Relaxed crystal structures

CaCdZn2Te4 (I-42m), relaxed in r2SCAN+rVV10:
{"group": "I-42m", "cell": {"a": 6.333, "c": 13.261}, "sites": [["Ca", "2a", 0, 0, 0], ["Cd", "2b", 0, 0, 0.5], ["Zn", "4d", 0, 0.5, 0.25], ["Te", "8i", 0.2622, 0.2622, 0.1409]]}

CaHgZn2Te4 (I-42m), relaxed in r2SCAN+rVV10:
{"group": "I-42m", "cell": {"a": 6.313, "c": 13.34}, "sites": [["Ca", "2a", 0, 0, 0], ["Hg", "2b", 0, 0, 0.5], ["Zn", "4d", 0, 0.5, 0.25], ["Te", "8i", 0.2616, 0.2616, 0.1414]]}

CaCdTe2 (I-42d), relaxed in r2SCAN+rVV10:
{"group": "I-42d", "cell": {"a": 6.919, "c": 13.021}, "sites": [["Ca", "4a", 0, 0, 0], ["Cd", "4b", 0, 0, 0.5], ["Te", "8d", 0.2762, 0.25, 0.125]]}
